Relaxed surfaces of NiCuGa3 (P3m1)

Miller indices refer to the conventional cell with roughly a = 4.1 Å, c = 5.0 Å. A slab's termination, or an adsorbate's site, needn't be the most stable one. Unless it was free, the lattice is the bulk crystal's, which may come from another functional.

A (11-20) slab (5 Cu, 15 Ga and 5 Ni atoms), relaxed in RPBE:
25
Lattice="4.9762 0 0 0 7.2897 0 0 0 22.5574" pbc="T T F"
Ga 0.239 3.636 6.894
Ga 1.74 6.178 6.88
Ga 3.14 1.25 6.96
Cu 4.255 6.067 7.066
Ni 0.624 1.235 7.162
Ga 3.071 4.871 9.031
Ga 1.744 2.435 9.121
Cu 4.215 2.437 9.215
Ni 0.589 4.814 9.239
Ga 0.195 7.252 9.166
Ni 0.592 1.172 11.279
Ga 3.066 1.198 11.279
Ga 0.135 3.608 11.279
Ga 1.761 6.012 11.279
Cu 4.214 6.071 11.279
Cu 4.215 2.437 13.342
Ni 0.589 4.814 13.318
Ga 1.744 2.435 13.436
Ga 0.195 7.252 13.392
Ga 3.071 4.871 13.527
Ni 0.624 1.235 15.395
Cu 4.255 6.067 15.491
Ga 3.14 1.25 15.598
Ga 0.239 3.636 15.664
Ga 1.74 6.178 15.677

A (11-20) slab with H added as an adsorbate (10 Cu, 30 Ga, 1 H and 10 Ni atoms), relaxed in RPBE with the first 30 atoms held:
51
Lattice="4.9762 7.2897 0 -4.9762 7.2897 0 0 0 22.5574" pbc="T T F"
Ga 0.239 3.636 5.644
Ga -3.237 6.178 5.63
Ga 1.74 6.178 5.63
Ga 0.239 10.925 5.644
Ga -1.837 8.54 5.71
Ga 3.14 8.54 5.71
Cu -0.722 6.067 5.816
Cu -0.722 13.356 5.816
Ni 0.624 1.235 5.912
Ni 0.624 8.524 5.912
Ga -1.905 4.871 7.781
Ga 3.071 4.871 7.781
Ga -4.781 7.252 7.916
Ga 0.195 7.252 7.916
Ga -3.232 9.725 7.871
Ga 1.744 9.725 7.871
Cu -0.761 2.437 7.965
Ni 0.589 4.814 7.989
Cu -0.761 9.727 7.965
Ni 0.589 12.104 7.989
Ni 0.592 1.172 10.029
Ga 0.135 3.608 10.029
Ga -3.215 6.012 10.029
Ga 1.761 6.012 10.029
Cu -0.762 6.071 10.029
Ga -1.91 8.488 10.029
Ni 0.592 8.462 10.029
Ga 3.066 8.488 10.029
Ga 0.135 10.898 10.029
Cu -0.762 13.361 10.029
Cu -0.754 2.417 12.107
Ni 0.595 4.813 12.069
Ga 0.268 7.25 12.13
Ga -3.232 9.726 12.121
Cu -0.769 9.738 12.127
Ni 0.593 12.106 12.072
Ga -1.902 4.873 12.209
Ga -4.748 7.265 12.161
Ga 1.743 9.726 12.169
Ga 3.077 4.882 12.271
Ni 0.647 1.316 14.184
Cu -0.743 6.085 14.247
Ni 0.631 8.522 14.151
Cu -0.741 13.358 14.242
Ga -1.81 8.47 14.295
Ga 3.137 8.528 14.348
Ga 0.056 3.683 14.358
Ga -3.257 6.094 14.36
Ga 1.727 6.173 14.44
Ga 0.307 10.914 14.444
H -3.316 9.124 15.282

A (11-20) slab with H added as an adsorbate (10 Cu, 30 Ga, 1 H and 10 Ni atoms), relaxed in RPBE with the first 30 atoms held:
51
Lattice="4.9762 7.2897 0 -4.9762 7.2897 0 0 0 22.5574" pbc="T T F"
Ga 0.239 3.636 5.644
Ga -3.237 6.178 5.63
Ga 1.74 6.178 5.63
Ga 0.239 10.925 5.644
Ga -1.837 8.54 5.71
Ga 3.14 8.54 5.71
Cu -0.722 6.067 5.816
Cu -0.722 13.356 5.816
Ni 0.624 1.235 5.912
Ni 0.624 8.524 5.912
Ga -1.905 4.871 7.781
Ga 3.071 4.871 7.781
Ga -4.781 7.252 7.916
Ga 0.195 7.252 7.916
Ga -3.232 9.725 7.871
Ga 1.744 9.725 7.871
Cu -0.761 2.437 7.965
Ni 0.589 4.814 7.989
Cu -0.761 9.727 7.965
Ni 0.589 12.104 7.989
Ni 0.592 1.172 10.029
Ga 0.135 3.608 10.029
Ga -3.215 6.012 10.029
Ga 1.761 6.012 10.029
Cu -0.762 6.071 10.029
Ga -1.91 8.488 10.029
Ni 0.592 8.462 10.029
Ga 3.066 8.488 10.029
Ga 0.135 10.898 10.029
Cu -0.762 13.361 10.029
Cu -0.774 2.436 12.115
Ni 0.604 4.826 12.101
Ga -4.762 7.246 12.13
Ga 0.197 7.252 12.121
Ga -3.262 9.731 12.122
Cu -0.762 9.693 12.106
Ni 0.6 12.091 12.097
Ga 3.112 4.821 12.161
Ga 1.733 9.709 12.19
Ga -1.896 4.873 12.288
Ni 0.602 1.22 14.144
Ni 0.562 8.459 14.201
Cu -0.697 13.335 14.222
Ga 1.793 5.995 14.306
Cu -0.702 6.065 14.281
Ga 3.112 8.473 14.33
Ga -1.905 8.655 14.295
Ga -3.222 6.194 14.436
Ga 0.276 10.901 14.449
Ga 0.242 3.595 14.454
H 0.209 7.255 15.244

A (11-20) slab with H added as an adsorbate (10 Cu, 30 Ga, 1 H and 10 Ni atoms), relaxed in RPBE with the first 30 atoms held:
51
Lattice="4.9762 7.2897 0 -4.9762 7.2897 0 0 0 22.5574" pbc="T T F"
Ga 0.239 3.636 5.644
Ga -3.237 6.178 5.63
Ga 1.74 6.178 5.63
Ga 0.239 10.925 5.644
Ga -1.837 8.54 5.71
Ga 3.14 8.54 5.71
Cu -0.722 6.067 5.816
Cu -0.722 13.356 5.816
Ni 0.624 1.235 5.912
Ni 0.624 8.524 5.912
Ga -1.905 4.871 7.781
Ga 3.071 4.871 7.781
Ga -4.781 7.252 7.916
Ga 0.195 7.252 7.916
Ga -3.232 9.725 7.871
Ga 1.744 9.725 7.871
Cu -0.761 2.437 7.965
Ni 0.589 4.814 7.989
Cu -0.761 9.727 7.965
Ni 0.589 12.104 7.989
Ni 0.592 1.172 10.029
Ga 0.135 3.608 10.029
Ga -3.215 6.012 10.029
Ga 1.761 6.012 10.029
Cu -0.762 6.071 10.029
Ga -1.91 8.488 10.029
Ni 0.592 8.462 10.029
Ga 3.066 8.488 10.029
Ga 0.135 10.898 10.029
Cu -0.762 13.361 10.029
Cu -0.76 2.448 12.082
Ni 0.616 4.82 12.125
Ga -4.779 7.243 12.144
Ga 0.102 7.256 12.115
Cu -0.764 9.727 12.114
Ga 1.739 9.696 12.11
Ni 0.576 12.094 12.095
Ga 3.085 4.861 12.16
Ga -3.24 9.712 12.192
Ga -1.915 4.862 12.277
Ni 0.614 1.21 14.146
Ni 0.655 8.48 14.129
Cu -0.706 13.286 14.245
Cu -0.769 6.024 14.262
Ga 1.652 6.185 14.349
Ga -1.824 8.522 14.33
Ga 3.139 8.575 14.27
Ga 0.167 3.601 14.438
Ga 0.422 10.884 14.401
Ga -3.245 6.179 14.494
H 3.034 5.516 15.234

A (11-20) slab with S added as an adsorbate (10 Cu, 30 Ga, 10 Ni and 1 S atoms), relaxed in RPBE with the first 30 atoms held:
51
Lattice="4.9762 7.2897 0 -4.9762 7.2897 0 0 0 22.5574" pbc="T T F"
Ga 0.239 3.636 5.644
Ga -3.237 6.178 5.63
Ga 1.74 6.178 5.63
Ga 0.239 10.925 5.644
Ga -1.837 8.54 5.71
Ga 3.14 8.54 5.71
Cu -0.722 6.067 5.816
Cu -0.722 13.356 5.816
Ni 0.624 1.235 5.912
Ni 0.624 8.524 5.912
Ga -1.905 4.871 7.781
Ga 3.071 4.871 7.781
Ga -4.781 7.252 7.916
Ga 0.195 7.252 7.916
Ga -3.232 9.725 7.871
Ga 1.744 9.725 7.871
Cu -0.761 2.437 7.965
Ni 0.589 4.814 7.989
Cu -0.761 9.727 7.965
Ni 0.589 12.104 7.989
Ni 0.592 1.172 10.029
Ga 0.135 3.608 10.029
Ga -3.215 6.012 10.029
Ga 1.761 6.012 10.029
Cu -0.762 6.071 10.029
Ga -1.91 8.488 10.029
Ni 0.592 8.462 10.029
Ga 3.066 8.488 10.029
Ga 0.135 10.898 10.029
Cu -0.762 13.361 10.029
Cu -0.777 2.46 12.108
Ni 0.599 4.785 12.143
Ga -4.833 7.25 12.087
Ga 0.158 7.247 12.15
Ga -3.226 9.669 12.12
Cu -0.763 9.735 12.088
Ni 0.589 12.1 12.068
Ga 3.075 4.828 12.236
Ga -1.895 4.892 12.242
Ga 1.742 9.74 12.154
Ni 0.602 1.162 14.094
Ni 0.633 8.614 14.091
Cu -0.712 13.388 14.185
Ga -3.261 6.193 14.306
Cu -0.795 6.159 14.252
Ga 1.79 6.247 14.278
Ga -1.857 8.574 14.327
Ga 0.311 3.47 14.363
Ga 3.127 8.57 14.399
Ga 0.243 10.968 14.454
S 0.489 5.118 15.94

A (11-20) slab with S added as an adsorbate (10 Cu, 30 Ga, 10 Ni and 1 S atoms), relaxed in RPBE with the first 30 atoms held:
51
Lattice="4.9762 7.2897 0 -4.9762 7.2897 0 0 0 22.5574" pbc="T T F"
Ga 0.239 3.636 5.644
Ga -3.237 6.178 5.63
Ga 1.74 6.178 5.63
Ga 0.239 10.925 5.644
Ga -1.837 8.54 5.71
Ga 3.14 8.54 5.71
Cu -0.722 6.067 5.816
Cu -0.722 13.356 5.816
Ni 0.624 1.235 5.912
Ni 0.624 8.524 5.912
Ga -1.905 4.871 7.781
Ga 3.071 4.871 7.781
Ga -4.781 7.252 7.916
Ga 0.195 7.252 7.916
Ga -3.232 9.725 7.871
Ga 1.744 9.725 7.871
Cu -0.761 2.437 7.965
Ni 0.589 4.814 7.989
Cu -0.761 9.727 7.965
Ni 0.589 12.104 7.989
Ni 0.592 1.172 10.029
Ga 0.135 3.608 10.029
Ga -3.215 6.012 10.029
Ga 1.761 6.012 10.029
Cu -0.762 6.071 10.029
Ga -1.91 8.488 10.029
Ni 0.592 8.462 10.029
Ga 3.066 8.488 10.029
Ga 0.135 10.898 10.029
Cu -0.762 13.361 10.029
Cu -0.763 2.432 12.075
Ni 0.59 4.817 12.075
Ga -4.727 7.238 12.108
Ga 0.157 7.258 12.148
Cu -0.772 9.712 12.11
Ni 0.586 12.063 12.098
Ga 3.067 4.909 12.227
Ga 1.734 9.685 12.174
Ga -3.243 9.769 12.177
Ga -1.912 4.851 12.252
Ni 0.584 1.216 14.104
Cu -0.757 5.999 14.21
Ni 0.658 8.479 14.159
Cu -0.734 13.471 14.194
Ga -1.919 8.507 14.271
Ga 3.127 8.52 14.288
Ga 0.184 11.122 14.346
Ga 1.718 6.133 14.355
Ga 0.147 3.6 14.462
Ga -3.243 6.174 14.534
S -0.509 9.555 15.871

A (11-20) slab with S added as an adsorbate (10 Cu, 30 Ga, 10 Ni and 1 S atoms), relaxed in RPBE with the first 30 atoms held:
51
Lattice="4.9762 7.2897 0 -4.9762 7.2897 0 0 0 22.5574" pbc="T T F"
Ga 0.239 3.636 5.644
Ga -3.237 6.178 5.63
Ga 1.74 6.178 5.63
Ga 0.239 10.925 5.644
Ga -1.837 8.54 5.71
Ga 3.14 8.54 5.71
Cu -0.722 6.067 5.816
Cu -0.722 13.356 5.816
Ni 0.624 1.235 5.912
Ni 0.624 8.524 5.912
Ga -1.905 4.871 7.781
Ga 3.071 4.871 7.781
Ga -4.781 7.252 7.916
Ga 0.195 7.252 7.916
Ga -3.232 9.725 7.871
Ga 1.744 9.725 7.871
Cu -0.761 2.437 7.965
Ni 0.589 4.814 7.989
Cu -0.761 9.727 7.965
Ni 0.589 12.104 7.989
Ni 0.592 1.172 10.029
Ga 0.135 3.608 10.029
Ga -3.215 6.012 10.029
Ga 1.761 6.012 10.029
Cu -0.762 6.071 10.029
Ga -1.91 8.488 10.029
Ni 0.592 8.462 10.029
Ga 3.066 8.488 10.029
Ga 0.135 10.898 10.029
Cu -0.762 13.361 10.029
Ni 0.596 4.804 12.081
Ga 0.302 7.248 12.131
Ga -4.782 7.267 12.142
Ga -3.235 9.659 12.114
Cu -0.77 9.745 12.144
Ga 1.742 9.756 12.114
Ni 0.586 12.114 12.057
Cu -0.754 2.48 12.15
Ga -1.905 4.918 12.238
Ga 3.065 4.873 12.3
Ni 0.672 8.565 14.107
Ni 0.564 1.22 14.168
Cu -0.708 6.126 14.24
Cu -0.725 13.352 14.221
Ga 3.128 8.62 14.31
Ga 0.385 3.789 14.388
Ga -3.227 6.199 14.359
Ga -1.749 8.599 14.375
Ga 0.385 10.962 14.445
Ga 1.763 6.279 14.518
S -3.27 9.687 15.798
